Relaxed surfaces of LiSi2GaAs4 (I-42m)

Miller indices refer to the conventional cell with roughly a = 5.6 Å, c = 11.2 Å. A slab's termination, or an adsorbate's site, needn't be the most stable one. Unless it was free, the lattice is the bulk crystal's, which may come from another functional.

A (001) slab (24 As, 6 Ga, 6 Li and 12 Si atoms), relaxed in r2SCAN with the first 28 atoms held:
48
Lattice="5.4823 0 0 0 10.9645 0 0 0 31.1894" pbc="T T F"
As 4.089 1.394 11.287
As 1.394 4.089 11.287
As 4.089 6.876 11.287
As 1.394 9.571 11.287
Ga 0 0 12.74
Li 2.741 2.741 12.74
Ga 0 5.482 12.74
Li 2.741 8.223 12.74
As 1.394 1.394 14.193
As 4.089 4.089 14.193
As 1.394 6.876 14.193
As 4.089 9.571 14.193
Si 2.741 0 15.595
Si 0 2.741 15.595
Si 2.741 5.482 15.595
Si 0 8.223 15.595
As 4.135 1.348 16.996
As 1.348 4.135 16.996
As 4.135 6.83 16.996
As 1.348 9.617 16.996
Li 0 0 18.45
Ga 2.741 2.741 18.45
Li 0 5.482 18.45
Ga 2.741 8.223 18.45
As 1.348 1.348 19.903
As 4.135 4.135 19.903
As 1.348 6.83 19.903
As 4.135 9.617 19.903
Li 0.475 0.02 7.069
Ga 2.017 8.873 7.397
As 3.664 3.664 8.418
As 1.241 6.705 8.396
As 4.188 9.645 8.44
As 1.808 1.835 8.508
Si 2.69 5.466 9.849
Si 0.014 8.187 9.849
Si 2.788 0.025 9.878
Si 5.46 2.764 9.895
Si 2.764 0.023 21.294
Si 0.051 2.724 21.341
Si 2.727 5.445 21.34
Si 5.434 8.248 21.312
As 4.035 6.904 22.75
As 0.934 10.058 22.681
As 4.559 0.923 22.771
As 1.5 3.964 22.794
Ga 0.723 6.13 23.794
Li 2.265 8.243 24.123

A (103) slab (32 As, 8 Ga, 8 Li and 16 Si atoms), relaxed in r2SCAN:
64
Lattice="5.4823 0 0 0 20.0226 0 0 0 26.5669" pbc="T T F"
Li 5.316 0.742 7.052
As 1.756 2.287 7.353
As 4.435 12.281 7.382
As 3.729 15.887 7.552
As 1.1 5.934 7.656
Si 0.381 3.897 8.314
Si 3.058 13.821 8.311
As 1.531 9.798 8.834
Ga 2.833 17.583 8.904
As 4.122 19.683 8.943
Ga 0.235 7.741 8.977
Si 2.706 1.57 9.391
Si 5.434 11.578 9.37
Li 5.24 15.563 9.685
As 4.056 3.55 9.805
Li 2.585 5.559 9.761
As 1.267 13.577 9.833
As 4.003 7.427 10.639
As 1.227 17.379 10.675
Si 2.704 9.427 10.903
Si 5.461 19.396 10.935
As 1.358 1.267 11.344
As 4.114 11.277 11.363
Ga 0 3.284 11.796
Ga 2.734 13.281 11.769
As 1.431 5.261 12.029
As 4.16 15.261 12.015
Si 5.458 7.102 12.536
Si 2.717 17.096 12.556
As 1.31 9.066 12.818
As 4.05 19.07 12.821
Li 2.744 1.003 13.274
Li 0.003 11.018 13.293
As 4.051 2.955 13.749
As 1.309 12.974 13.746
Si 2.716 4.919 14.031
Si 5.459 14.948 14.011
As 4.172 6.76 14.538
As 1.419 16.782 14.552
Ga 2.741 8.737 14.77
Ga 5.475 18.762 14.798
As 1.373 0.744 15.204
As 4.099 10.755 15.223
Si 2.72 12.648 15.632
Si 5.445 2.594 15.664
As 1.262 4.594 15.928
As 3.968 14.665 15.892
As 4.008 18.467 16.734
Li 5.327 6.462 16.806
As 1.314 8.471 16.762
Li 2.499 16.48 16.882
Si 2.693 0.443 17.197
Si 5.448 10.451 17.176
Ga 2.976 4.28 17.59
As 1.381 12.361 17.624
As 4.273 2.223 17.733
Ga 0.091 14.461 17.663
Si 3.122 8.124 18.253
Si 0.317 18.222 18.256
As 3.841 6.087 18.911
As 0.988 16.157 19.015
As 4.497 9.734 19.214
As 1.694 19.763 19.185
Li 2.575 11.279 19.514

A (102) slab (24 As, 6 Ga, 6 Li and 12 Si atoms), relaxed in r2SCAN:
48
Lattice="5.4823 0 0 0 15.8312 0 0 0 24.0152" pbc="T T F"
As 3.774 11.948 6.473
As 4.034 3.956 6.924
As 4.428 8.345 6.942
As 4.269 0.128 7.017
Li 2.923 6.254 6.98
Si 3.042 10.078 7.545
Ga 2.947 13.939 7.481
Si 3.063 2.083 7.659
Li 5.259 12.017 8.606
As 1.224 2.12 8.995
Ga 5.365 4.249 8.954
As 1.398 6.185 8.953
Si 5.462 0.099 9.1
Si 5.411 8.07 9.064
As 1.257 10.098 9.089
As 1.264 13.947 9.197
As 4.142 12.154 10.912
As 4.017 0.213 10.984
Li 2.699 2.253 10.963
As 4.074 4.229 11.049
Si 2.685 6.166 10.995
As 4.071 8.113 11.064
Ga 2.714 10.161 11.059
Si 2.711 14.051 11.106
Si 5.452 12.238 12.909
Ga 5.455 0.296 12.956
As 1.33 2.344 12.952
Si 5.426 4.292 13.02
As 1.333 6.229 12.966
As 1.276 10.244 13.032
Li 5.441 8.204 13.052
As 1.401 14.135 13.103
As 4.005 12.342 14.819
As 3.998 0.36 14.927
Si 2.721 10.359 14.915
Si 2.67 2.388 14.951
As 3.965 8.338 15.02
As 4.139 4.272 15.062
Ga 2.624 6.209 15.061
Li 2.517 14.272 15.41
Si 0.322 8.374 16.356
Si 0.301 0.38 16.47
Ga 0.206 12.349 16.534
Li 0.182 4.204 17.035
As 1.528 10.329 16.998
As 1.687 2.113 17.074
As 1.293 6.501 17.091
As 1.033 14.341 17.542
